Relaxed structures: I-42m Zr3GeO8(101) on F-43m SiGe(110)

3 cells of Zr3GeO8(101) on 4 of SiGe(110), with [13-1] along [1-1-1]; the film is strained by +4.1% and −4.6% in the plane and +0.8% along its normal. The learned potential PET-MAD placed the film on the substrate, for up to three pairs of terminations. DFT then relaxed up to 6 Å on each side of the interface, with the rest of the substrate held and the rest of the film rigid, and the same atoms of each slab alone.

The interface (60 Ge, 8 H, 96 O, 48 Si and 36 Zr atoms), relaxed in r2SCAN+rVV10:
248
Lattice="7.8213 5.5305 0 -7.8213 5.5305 0 0 0 56" pbc="T T F"
H 0.014 0.519 6.934
H -1.949 3.64 6.904
H 1.962 3.64 6.904
H -3.897 6.05 6.934
H 0.014 6.05 6.934
H 3.924 6.05 6.934
H -1.949 9.171 6.904
H 1.962 9.171 6.904
Si 0.007 1.399 8.141
Si -3.903 6.929 8.141
Si 0.007 6.929 8.141
Si 3.918 6.929 8.141
Ge -1.948 2.748 8.157
Ge 1.963 2.748 8.157
Ge -1.948 8.278 8.157
Ge 1.963 8.278 8.157
Si -5.86 4.153 10.076
Si -1.95 4.153 10.076
Si 1.961 4.153 10.076
Si 5.872 4.153 10.076
Ge -7.814 5.533 10.076
Ge -3.903 5.533 10.076
Ge 0.007 5.533 10.076
Ge 3.918 5.533 10.076
Si 0.003 1.384 12.029
Ge -1.952 2.767 12.031
Ge 1.959 2.766 12.031
Si -3.908 6.914 12.029
Si 0.003 6.914 12.029
Si 3.913 6.914 12.029
Ge -1.951 8.297 12.031
Ge 1.959 8.297 12.031
Ge 0 0 13.985
Si -5.866 4.148 13.985
Si -1.955 4.148 13.985
Si 1.955 4.148 13.985
Si 5.866 4.148 13.985
Ge -3.911 5.53 13.985
Ge 0 5.53 13.985
Ge 3.911 5.53 13.985
Si 0 1.383 15.94
Ge -1.955 2.765 15.94
Ge 1.955 2.765 15.94
Si -3.911 6.913 15.94
Si 0 6.913 15.94
Si 3.911 6.913 15.94
Ge -1.955 8.296 15.94
Ge 1.955 8.296 15.94
Ge 0 0 17.895
Si -5.866 4.148 17.895
Si -1.955 4.148 17.895
Si 1.955 4.148 17.895
Si 5.866 4.148 17.895
Ge -3.911 5.53 17.895
Ge 0 5.53 17.895
Ge 3.911 5.53 17.895
Si 0 1.383 19.851
Ge -1.955 2.765 19.851
Ge 1.955 2.765 19.851
Si -3.911 6.913 19.851
Si 0 6.913 19.851
Si 3.911 6.913 19.851
Ge -1.955 8.296 19.851
Ge 1.955 8.296 19.851
Ge 0 0 21.806
Si -5.866 4.148 21.806
Si -1.955 4.148 21.806
Si 1.955 4.148 21.806
Si 5.866 4.148 21.806
Ge -3.911 5.53 21.806
Ge 0 5.53 21.806
Ge 3.911 5.53 21.806
Si 0 1.383 23.761
Ge -1.955 2.765 23.761
Ge 1.955 2.765 23.761
Si -3.911 6.913 23.761
Si 0 6.913 23.761
Si 3.911 6.913 23.761
Ge -1.955 8.296 23.761
Ge 1.955 8.296 23.761
Si -5.839 4.137 25.726
Si -1.961 4.152 25.729
Si 1.969 4.154 25.729
Ge 0 5.521 25.687
Ge 3.931 5.492 25.656
Ge 0.012 11.02 25.653
Ge -3.907 5.571 25.789
Si -1.954 9.647 25.769
Si 0.064 1.387 27.525
Ge -1.962 2.668 27.618
Si 3.924 6.806 27.6
Si -0.004 6.895 27.619
Ge 2 8.238 27.644
Ge 1.93 2.854 27.758
Si -3.93 6.984 27.816
Ge -1.911 8.336 27.85
Si -1.964 4.085 29.54
Ge -7.542 5.645 29.46
Ge -4.032 5.317 29.61
Ge -0.157 5.681 29.646
Si 1.884 4.312 29.723
Ge 3.956 5.652 29.685
Si 6.13 4.374 29.775
Si 1.933 9.347 29.77
O -2.089 3.123 30.955
O 1.852 3.381 31.207
O -1.125 8.995 31.22
O -3.863 6.169 31.45
Zr -1.951 6.957 31.511
Zr 2.765 7.079 31.744
Zr 0.174 1.616 31.808
O 1.239 5.968 32.137
O 6.46 5.996 32.12
O -6.64 5.359 32.226
O -1.349 5.265 32.354
O 3.759 5.323 32.414
Ge -2.297 3.784 32.633
Ge 0.111 9.515 32.588
Ge 2.767 3.903 32.721
O 4.139 7.716 33.145
O -3.822 8.212 33.142
O 1.374 8.34 33.122
O -1.064 2.728 33.323
O -1.203 7.537 33.311
O 1.452 2.002 33.372
Zr -4.754 6.238 33.494
O -3.519 4.456 33.758
Zr 5.519 6.227 33.828
Zr 0.324 6.241 33.866
O 1.773 4.34 34.139
O -0.825 9.882 34.063
O -5.849 4.919 34.736
O -0.742 4.805 34.834
O 4.499 4.78 34.813
Zr -2.305 8.501 34.943
Zr 2.907 8.612 34.9
Zr 0.327 2.961 35.035
O 1.974 6.732 35.047
O -3.336 6.647 35.051
O -0.732 1.12 35.152
O 4.42 7.158 35.816
O -0.801 7.121 35.856
O 1.696 1.607 35.966
Zr 2.962 5.238 36.093
Zr -2.25 5.253 36.122
Zr 0.394 10.766 36.065
O -3.91 4.067 36.513
O 3.959 3.244 36.619
O 1.308 4.09 36.593
O 1.366 8.784 36.583
O -1.302 9.569 36.569
O -1.243 3.265 36.663
Ge -2.359 2.026 37.229
Ge 2.855 2.026 37.229
Ge 0.248 7.556 37.229
O -3.879 6.288 37.83
O 1.335 6.288 37.83
O 6.549 6.288 37.83
O -6.548 5.494 37.906
O -1.334 5.494 37.906
O 3.88 5.494 37.906
Zr -4.868 4.319 38.371
Zr 0.346 4.319 38.371
Zr 5.56 4.319 38.371
O -3.415 2.418 38.609
O 1.799 2.418 38.609
O -0.808 7.948 38.609
O -0.728 2.831 39.292
O -3.336 8.362 39.292
O 1.879 8.362 39.292
Zr 0.286 0.993 39.506
Zr -2.321 6.524 39.506
Zr 2.893 6.524 39.506
O -3.335 4.686 39.714
O 1.88 4.686 39.714
O -0.727 10.216 39.714
O -6.023 5.098 40.404
O -0.809 5.098 40.404
O 4.405 5.098 40.404
Zr -2.261 3.199 40.639
Zr 2.953 3.199 40.639
Zr 0.346 8.73 40.639
O 1.272 2.021 41.106
O -1.335 7.552 41.106
O 3.879 7.552 41.106
O -1.278 1.231 41.175
O -3.885 6.762 41.175
O 1.329 6.762 41.175
Ge -4.966 5.491 41.781
Ge 0.248 5.491 41.781
Ge 5.462 5.491 41.781
O -3.879 4.223 42.382
O 1.335 4.223 42.382
O -1.272 9.754 42.382
O -1.334 3.429 42.458
O 3.88 3.429 42.458
O 1.273 8.959 42.458
Zr 0.346 2.253 42.924
Zr -2.261 7.784 42.924
Zr 2.953 7.784 42.924
O -6.022 5.883 43.161
O -0.808 5.883 43.161
O 4.406 5.883 43.161
O -0.738 0.79 43.845
O -3.345 6.32 43.845
O 1.869 6.32 43.845
Zr -2.34 4.484 44.052
Zr 2.874 4.484 44.052
Zr 0.267 10.015 44.052
O -3.343 2.641 44.232
O 1.871 2.641 44.232
O -0.736 8.172 44.232
O -0.895 3.05 44.986
O -3.502 8.58 44.986
O 1.712 8.58 44.986
Zr -4.862 6.706 45.194
Zr 0.352 6.706 45.194
Zr 5.566 6.706 45.194
O -3.929 4.76 45.698
O 1.285 4.76 45.698
O 6.499 4.76 45.698
O -6.543 5.551 45.685
O -1.329 5.551 45.685
O 3.885 5.551 45.685
Ge -5.109 3.613 46.328
Ge 0.106 3.613 46.328
Ge -2.501 9.143 46.328
O 1.275 2.332 46.793
O -1.332 7.863 46.793
O 3.882 7.863 46.793
O -1.399 1.367 47.145
O -4.006 6.897 47.145
O 1.209 6.897 47.145
Zr -7.442 5.761 47.599
Zr -2.228 5.761 47.599
Zr 2.986 5.761 47.599
O -0.968 3.937 47.683
O 4.246 3.937 47.683
O 1.639 9.467 47.683
Zr -2.649 2.567 48.337
Zr 2.565 2.567 48.337
Zr -0.042 8.097 48.337
O -3.279 4.391 48.636
O 1.936 4.391 48.636
O -0.671 9.921 48.636
O 1.405 1.125 49.061
O -1.203 6.655 49.061
O 4.012 6.655 49.061

The strained slab of I-42m Zr3GeO8(101) alone (12 Ge, 96 O and 36 Zr atoms), relaxed in r2SCAN+rVV10:
144
Lattice="7.8213 5.5305 0 -7.8213 5.5305 0 0 0 32" pbc="T T F"
O -3.434 3.013 7.102
O 1.781 3.017 7.106
O -0.821 8.549 7.108
Zr 0.408 1.554 7.657
O -6.662 5.195 7.676
O -1.458 5.191 7.662
O 3.756 5.193 7.667
Zr -2.196 7.083 7.652
Zr 3.012 7.083 7.656
O -3.937 6.027 7.755
O 1.271 6.026 7.764
O 6.495 6.015 7.765
Ge -2.42 3.843 8.274
Ge 2.796 3.844 8.28
Ge 0.191 9.378 8.283
O -1.103 2.724 8.893
O -3.708 8.257 8.898
O 1.507 8.258 8.902
O 1.339 1.715 9.358
O -1.272 7.239 9.356
O 3.944 7.241 9.356
Zr -4.706 6.149 9.543
Zr 5.721 6.15 9.55
Zr 0.507 6.151 9.553
O -3.394 4.254 9.742
O 1.823 4.256 9.749
O -0.782 9.783 9.753
O -5.88 4.768 10.547
O -0.67 4.764 10.544
O 4.547 4.765 10.544
Zr 0.372 2.96 10.829
Zr -2.237 8.489 10.827
Zr 2.977 8.49 10.826
O -0.694 1.104 10.964
O -3.303 6.632 10.965
O 1.914 6.634 10.967
O 1.792 1.552 11.802
O -0.81 7.081 11.797
O 4.404 7.081 11.798
Zr -7.346 5.211 11.925
Zr -2.131 5.211 11.926
Zr 3.084 5.212 11.925
O -3.844 4.05 12.379
O 1.369 4.052 12.38
O -1.239 9.58 12.38
O -1.179 3.223 12.467
O 4.034 3.222 12.465
O 1.427 8.754 12.466
Ge -2.277 1.98 13.085
Ge -4.884 7.51 13.085
Ge 0.33 7.51 13.085
O -3.797 6.242 13.685
O 1.417 6.242 13.685
O 6.632 6.242 13.685
O -6.466 5.447 13.761
O -1.252 5.447 13.761
O 3.962 5.447 13.761
Zr -4.786 4.272 14.227
Zr 0.428 4.272 14.227
Zr 5.642 4.272 14.227
O -3.333 2.371 14.464
O 1.881 2.371 14.464
O -0.726 7.902 14.464
O -0.646 2.785 15.148
O -3.253 8.316 15.148
O 1.961 8.315 15.148
Zr 0.369 0.947 15.361
Zr -2.239 6.478 15.361
Zr 2.976 6.478 15.361
O -3.252 4.639 15.569
O 1.962 4.639 15.569
O -0.645 10.17 15.569
O -5.941 5.051 16.259
O -0.727 5.051 16.259
O 4.488 5.051 16.259
Zr -2.179 3.153 16.494
Zr 3.036 3.153 16.494
Zr 0.428 8.683 16.494
O -1.195 1.185 17.03
O 1.354 1.975 16.961
O -3.803 6.715 17.03
O 1.412 6.715 17.03
O -1.253 7.505 16.961
O 3.961 7.505 16.961
Ge -4.884 5.445 17.637
Ge 0.33 5.445 17.637
Ge 5.545 5.445 17.637
O -3.797 4.177 18.237
O 1.417 4.177 18.237
O -1.19 9.707 18.237
O -1.252 3.382 18.313
O 3.962 3.382 18.313
O 1.355 8.913 18.313
Zr 0.428 2.207 18.779
Zr -2.179 7.738 18.779
Zr 3.035 7.738 18.779
O -5.94 5.837 19.016
O -0.726 5.837 19.016
O 4.489 5.837 19.016
O -0.656 0.743 19.7
O -3.263 6.274 19.7
O 1.951 6.274 19.7
Zr -2.258 4.438 19.907
Zr 2.956 4.438 19.907
Zr 0.349 9.968 19.907
O -3.261 2.595 20.087
O 1.953 2.595 20.087
O -0.654 8.125 20.087
O -0.813 3.003 20.841
O -3.42 8.534 20.841
O 1.794 8.534 20.841
Zr -4.78 6.66 21.049
Zr 0.434 6.66 21.049
Zr 5.648 6.66 21.049
O -6.461 5.504 21.54
O -1.247 5.504 21.54
O 3.967 5.504 21.54
O -3.847 4.714 21.553
O 1.367 4.714 21.553
O 6.581 4.714 21.553
Ge -5.026 3.566 22.183
Ge 0.188 3.566 22.183
Ge -2.419 9.097 22.183
O 1.358 2.286 22.648
O -1.25 7.816 22.648
O 3.965 7.816 22.648
O -1.316 1.321 23
O -3.923 6.851 23
O 1.291 6.851 23
O -0.886 3.89 23.539
O 4.328 3.89 23.539
Zr -7.36 5.714 23.454
Zr -2.146 5.714 23.454
Zr 3.068 5.714 23.454
O 1.721 9.421 23.539
Zr -2.567 2.52 24.192
Zr 2.648 2.52 24.192
Zr 0.041 8.051 24.192
O -3.196 4.345 24.491
O 2.018 4.345 24.491
O -0.589 9.875 24.491
O 1.487 1.079 24.916
O -1.12 6.609 24.916
O 4.094 6.609 24.916
